Relaxed structures: Cmcm TiSi2(010) on P63mc CdS(11-20)

4 cells of TiSi2(010) on 1 of CdS(11-20), with [100] along [0001]; the film is strained by +0.8% and −4.0% in the plane and +1.4% along its normal. The learned potential PET-MAD placed the film on the substrate, for up to three pairs of terminations. DFT then relaxed up to 6 Å on each side of the interface, with the rest of the substrate held and the rest of the film rigid, and the same atoms of each slab alone.

The interface (18 Cd, 18 S, 32 Si and 16 Ti atoms), relaxed in r2SCAN+rVV10:
84
Lattice="6.7608 0 0 0 7.1867 0 0 0 44.8" pbc="T T F"
S 0.743 2.268 7.126
S 4.123 4.918 7.13
Cd 3.047 2.802 7.745
Cd 6.428 4.382 7.744
Cd 6.753 1.165 9.248
S 4.187 1.238 9.348
S 0.806 5.948 9.347
Cd 3.371 6.02 9.251
S 0.809 2.373 11.369
Cd 3.357 2.417 11.441
S 4.19 4.813 11.371
Cd 6.738 4.767 11.441
Cd 0.003 1.198 13.466
S 4.223 1.198 13.466
S 0.842 5.989 13.466
Cd 3.383 5.989 13.466
S 0.842 2.396 15.541
Cd 3.383 2.396 15.541
Cd 0.003 4.791 15.541
S 4.223 4.791 15.541
Cd 0.003 1.198 17.616
S 4.223 1.198 17.616
S 0.842 5.989 17.616
Cd 3.383 5.989 17.616
Cd 3.355 2.485 19.605
Cd 6.735 4.701 19.605
S 0.836 2.334 19.72
S 4.216 4.851 19.719
S 4.27 1.307 21.634
S 0.89 5.877 21.634
Cd 0.047 1.057 21.789
Cd 3.428 6.126 21.79
Cd 3.827 2.393 23.858
Cd 0.447 4.791 23.859
S 0.562 2.07 24.062
S 3.941 5.113 24.063
Ti 2.15 1.813 26.082
Ti 5.685 1.819 26.053
Ti 2.305 5.365 26.054
Ti 5.53 5.37 26.082
Si 3.916 0.062 26.631
Si 0.535 7.122 26.623
Si 3.916 3.529 26.682
Si 0.536 3.654 26.681
Si 0.532 1.788 28.178
Si 0.535 5.395 28.249
Si 3.913 5.395 28.18
Si 3.916 1.79 28.251
Ti 2.224 3.592 28.908
Ti 5.605 3.592 28.908
Ti 2.224 7.185 28.896
Ti 5.604 7.185 28.896
Si 0.534 0.002 30.913
Si 2.224 1.795 30.861
Si 5.604 1.795 30.861
Si 0.534 3.59 30.919
Si 3.914 3.594 30.919
Si 2.224 5.389 30.861
Si 5.605 5.389 30.861
Si 3.914 7.182 30.914
Ti 0.534 1.795 32.88
Ti 3.914 1.795 32.88
Ti 0.534 5.389 32.88
Ti 3.914 5.389 32.88
Si 2.223 3.591 33.535
Si 5.604 3.591 33.535
Si 2.223 7.185 33.535
Si 5.604 7.185 33.535
Si 2.222 1.798 35.121
Si 5.602 1.798 35.121
Si 2.222 5.391 35.121
Si 5.602 5.391 35.121
Ti 0.532 0.001 35.679
Ti 3.912 0.001 35.679
Ti 0.532 3.594 35.679
Ti 3.912 3.594 35.679
Si 2.22 0.004 37.734
Si 5.601 0.004 37.734
Si 0.532 1.805 37.708
Si 3.913 1.805 37.708
Si 2.22 3.597 37.734
Si 5.601 3.597 37.734
Si 0.532 5.398 37.708
Si 3.913 5.398 37.708

The strained slab of Cmcm TiSi2(010) alone (32 Si and 16 Ti atoms), relaxed in r2SCAN+rVV10:
48
Lattice="6.7608 0 0 0 7.1867 0 0 0 25.6" pbc="T T F"
Si 0.53 3.595 6.196
Si 3.911 0.001 7.027
Ti 2.179 1.857 6.956
Ti 5.642 1.857 6.956
Ti 2.179 5.332 6.956
Ti 5.642 5.332 6.956
Si 0.531 0.001 7.519
Si 3.911 3.595 7.474
Si 3.911 1.726 8.937
Si 0.531 1.951 8.885
Si 0.53 5.239 8.885
Si 3.911 5.464 8.937
Ti 2.176 0.001 9.674
Ti 5.646 0.001 9.674
Ti 2.29 3.595 9.724
Ti 5.532 3.595 9.724
Si 0.531 0.002 11.721
Si 3.911 0.001 11.702
Si 2.22 1.797 11.659
Si 5.604 1.797 11.659
Si 0.531 3.595 11.713
Si 3.911 3.595 11.735
Si 2.22 5.392 11.659
Si 5.604 5.392 11.659
Ti 0.532 1.798 13.688
Ti 3.912 1.798 13.688
Ti 0.532 5.392 13.688
Ti 3.912 5.392 13.688
Si 2.222 0.001 14.344
Si 5.602 0.001 14.344
Si 2.222 3.594 14.344
Si 5.602 3.594 14.344
Si 2.22 1.801 15.929
Si 5.6 1.801 15.929
Si 2.22 5.394 15.929
Si 5.6 5.394 15.929
Ti 0.53 0.004 16.488
Ti 3.911 0.004 16.488
Ti 0.53 3.597 16.488
Ti 3.911 3.597 16.488
Si 2.219 0.007 18.543
Si 5.599 0.007 18.543
Si 0.531 1.808 18.517
Si 3.911 1.808 18.517
Si 2.219 3.6 18.543
Si 5.599 3.6 18.543
Si 0.531 5.401 18.517
Si 3.911 5.401 18.517

The interface (18 Cd, 18 S, 32 Si and 16 Ti atoms), relaxed in r2SCAN+rVV10:
84
Lattice="6.7608 0 0 0 7.1867 0 0 0 44.8" pbc="T T F"
S 0.743 2.268 6.837
S 4.123 4.918 6.841
Cd 3.047 2.802 7.456
Cd 6.428 4.382 7.456
Cd 6.753 1.165 8.959
Cd 3.371 6.02 8.962
S 4.187 1.238 9.059
S 0.806 5.948 9.059
S 0.809 2.373 11.08
S 4.19 4.813 11.082
Cd 3.357 2.417 11.152
Cd 6.738 4.767 11.152
Cd 0.003 1.198 13.178
S 4.223 1.198 13.178
S 0.842 5.989 13.178
Cd 3.383 5.989 13.178
S 0.842 2.396 15.252
Cd 3.383 2.396 15.252
Cd 0.003 4.791 15.252
S 4.223 4.791 15.252
Cd 0.003 1.198 17.327
S 4.223 1.198 17.327
S 0.842 5.989 17.327
Cd 3.383 5.989 17.327
S 0.806 2.361 19.415
Cd 3.343 2.437 19.358
Cd 6.724 4.746 19.359
S 4.187 4.821 19.414
Cd 6.679 1.064 21.423
S 4.166 1.269 21.444
Cd 3.296 6.106 21.426
S 0.784 5.898 21.457
S 0.811 2.288 23.45
S 4.191 4.878 23.451
Cd 3.393 2.395 23.576
Cd 0.008 4.772 23.591
Si 0.801 1.762 25.667
Si 4.186 5.335 25.685
Si 4.341 1.73 25.928
Si 0.961 5.358 25.972
Ti 2.596 3.49 26.58
Ti 5.972 3.602 26.582
Ti 5.969 7.097 26.582
Ti 2.589 7.179 26.584
Si 2.583 1.746 28.533
Si 5.965 1.75 28.527
Si 2.585 5.343 28.529
Si 5.963 5.346 28.535
Si 0.891 3.535 28.574
Si 4.272 3.557 28.573
Si 0.891 7.146 28.585
Si 4.272 7.133 28.584
Ti 0.889 1.748 30.593
Ti 4.275 1.75 30.576
Ti 0.895 5.341 30.576
Ti 4.269 5.344 30.593
Si 2.582 3.546 31.2
Si 5.962 3.546 31.2
Si 2.582 7.139 31.2
Si 5.962 7.139 31.2
Si 2.582 1.749 32.766
Si 5.962 1.749 32.766
Si 2.582 5.342 32.766
Si 5.962 5.342 32.766
Ti 0.892 3.546 33.375
Ti 4.272 3.546 33.375
Ti 0.892 7.14 33.375
Ti 4.272 7.14 33.375
Si 0.893 1.752 35.359
Si 4.274 1.752 35.359
Si 2.583 3.55 35.418
Si 5.964 3.55 35.418
Si 0.893 5.346 35.359
Si 4.274 5.346 35.359
Si 2.583 7.144 35.418
Si 5.964 7.144 35.418
Ti 2.583 1.75 37.356
Ti 5.964 1.75 37.356
Ti 2.583 5.343 37.356
Ti 5.964 5.343 37.356
Si 0.894 3.546 37.995
Si 4.274 3.546 37.995
Si 0.894 7.139 37.995
Si 4.274 7.139 37.995

The strained slab of Cmcm TiSi2(010) alone (32 Si and 16 Ti atoms), relaxed in r2SCAN+rVV10:
48
Lattice="6.7608 0 0 0 7.1867 0 0 0 25.6" pbc="T T F"
Si 0.825 1.747 6.906
Si 4.205 1.747 6.906
Si 0.825 5.34 6.906
Si 4.205 5.34 6.906
Ti 2.515 3.543 7.397
Ti 5.895 3.544 7.397
Ti 2.515 7.137 7.397
Ti 5.895 7.137 7.397
Si 2.514 1.747 9.354
Si 5.895 1.747 9.354
Si 0.825 3.544 9.409
Si 4.205 3.544 9.409
Si 2.514 5.34 9.354
Si 5.894 5.34 9.354
Si 0.824 7.137 9.409
Si 4.205 7.137 9.409
Ti 0.824 1.747 11.385
Ti 4.204 1.747 11.385
Ti 0.824 5.34 11.385
Ti 4.204 5.34 11.385
Si 2.514 3.543 12.022
Si 5.894 3.543 12.022
Si 2.514 7.137 12.022
Si 5.894 7.137 12.022
Si 2.514 1.747 13.587
Si 5.894 1.747 13.587
Si 2.514 5.34 13.587
Si 5.894 5.34 13.587
Ti 0.824 3.544 14.197
Ti 4.204 3.544 14.197
Ti 0.824 7.138 14.197
Ti 4.204 7.138 14.197
Si 0.825 1.75 16.181
Si 4.206 1.75 16.181
Si 2.515 3.548 16.239
Si 5.896 3.548 16.239
Si 0.825 5.343 16.181
Si 4.206 5.343 16.181
Si 2.515 7.141 16.239
Si 5.896 7.141 16.239
Ti 2.515 1.748 18.178
Ti 5.896 1.748 18.178
Ti 2.515 5.341 18.178
Ti 5.896 5.341 18.178
Si 0.826 3.544 18.817
Si 4.206 3.544 18.817
Si 0.826 7.137 18.817
Si 4.206 7.137 18.817

The interface (18 Cd, 18 S, 32 Si and 16 Ti atoms), relaxed in r2SCAN+rVV10:
84
Lattice="6.7608 0 0 0 7.1867 0 0 0 44.8" pbc="T T F"
S 0.743 2.268 7.094
S 4.123 4.918 7.098
Cd 3.047 2.802 7.713
Cd 6.428 4.382 7.712
Cd 6.753 1.165 9.216
Cd 3.371 6.02 9.219
S 4.187 1.238 9.316
S 0.806 5.948 9.315
S 0.809 2.373 11.337
S 4.19 4.813 11.338
Cd 3.357 2.417 11.409
Cd 6.738 4.767 11.409
Cd 0.003 1.198 13.434
S 4.223 1.198 13.434
S 0.842 5.989 13.434
Cd 3.383 5.989 13.434
S 0.842 2.396 15.509
Cd 3.383 2.396 15.509
Cd 0.003 4.791 15.509
S 4.223 4.791 15.509
Cd 0.003 1.198 17.584
S 4.223 1.198 17.584
S 0.842 5.989 17.584
Cd 3.383 5.989 17.584
Cd 3.357 2.457 19.597
Cd 6.737 4.73 19.597
S 0.831 2.357 19.672
S 4.212 4.83 19.672
S 4.241 1.264 21.644
S 0.861 5.922 21.644
Cd 6.753 1.091 21.721
Cd 3.372 6.096 21.722
S 0.923 2.283 23.754
Cd 3.574 2.365 23.786
Cd 0.193 4.821 23.786
S 4.303 4.903 23.755
Si 0.455 1.794 25.946
Si 3.835 5.391 25.947
Si 5.536 0.06 26.313
Si 3.849 1.788 26.263
Si 0.468 5.398 26.263
Si 2.156 7.125 26.313
Si 5.561 3.508 26.478
Si 2.18 3.677 26.478
Ti 2.091 1.787 28.259
Ti 5.471 5.398 28.258
Ti 5.408 1.778 28.397
Ti 2.028 5.407 28.396
Si 0.367 0.016 28.915
Si 0.36 3.575 28.917
Si 3.74 3.61 28.918
Si 3.747 7.168 28.915
Si 0.389 1.796 30.519
Si 3.754 1.797 30.501
Si 0.374 5.387 30.501
Si 3.769 5.388 30.519
Ti 2.076 3.592 31.114
Ti 5.456 3.592 31.114
Ti 2.076 7.186 31.114
Ti 5.456 7.186 31.114
Si 2.076 1.796 33.097
Si 5.456 1.796 33.097
Si 0.386 3.592 33.119
Si 3.766 3.592 33.119
Si 2.076 5.389 33.097
Si 5.456 5.389 33.097
Si 0.386 7.186 33.119
Si 3.766 7.186 33.119
Ti 0.386 1.793 35.069
Ti 3.766 1.793 35.069
Ti 0.386 5.387 35.069
Ti 3.766 5.387 35.069
Si 2.075 3.59 35.782
Si 5.455 3.59 35.782
Si 2.075 7.184 35.782
Si 5.455 7.184 35.782
Si 2.073 1.795 37.494
Si 5.453 1.795 37.494
Si 2.073 5.388 37.494
Si 5.453 5.388 37.494
Ti 0.383 3.591 37.742
Ti 3.764 3.591 37.742
Ti 0.383 7.185 37.742
Ti 3.764 7.185 37.742

The strained slab of Cmcm TiSi2(010) alone (32 Si and 16 Ti atoms), relaxed in r2SCAN+rVV10:
48
Lattice="6.7608 0 0 0 7.1867 0 0 0 25.6" pbc="T T F"
Si 0.38 1.792 6.953
Si 3.76 1.792 6.953
Si 0.38 5.385 6.953
Si 3.76 5.385 6.953
Si 2.069 3.589 7.075
Si 5.45 3.589 7.075
Si 2.069 7.182 7.075
Si 5.45 7.182 7.076
Ti 2.07 1.792 9.119
Ti 5.45 1.792 9.119
Ti 2.07 5.385 9.119
Ti 5.45 5.385 9.119
Si 0.38 3.588 9.648
Si 3.76 3.588 9.648
Si 0.38 7.182 9.648
Si 3.76 7.182 9.648
Si 0.38 1.792 11.259
Si 3.76 1.792 11.259
Si 0.38 5.385 11.259
Si 3.76 5.385 11.259
Ti 2.07 3.588 11.911
Ti 5.45 3.588 11.911
Ti 2.07 7.182 11.911
Ti 5.45 7.182 11.911
Si 2.07 1.792 13.894
Si 5.45 1.792 13.894
Si 0.38 3.588 13.916
Si 3.76 3.588 13.916
Si 2.07 5.385 13.894
Si 5.45 5.385 13.894
Si 0.38 7.182 13.916
Si 3.76 7.182 13.916
Ti 0.38 1.79 15.866
Ti 3.76 1.79 15.866
Ti 0.38 5.383 15.866
Ti 3.76 5.383 15.866
Si 2.069 3.586 16.579
Si 5.45 3.586 16.579
Si 2.069 7.18 16.579
Si 5.45 7.18 16.579
Si 2.067 1.791 18.291
Si 5.447 1.791 18.291
Si 2.067 5.385 18.291
Si 5.447 5.385 18.291
Ti 0.377 3.587 18.539
Ti 3.758 3.587 18.539
Ti 0.377 7.181 18.539
Ti 3.758 7.181 18.539
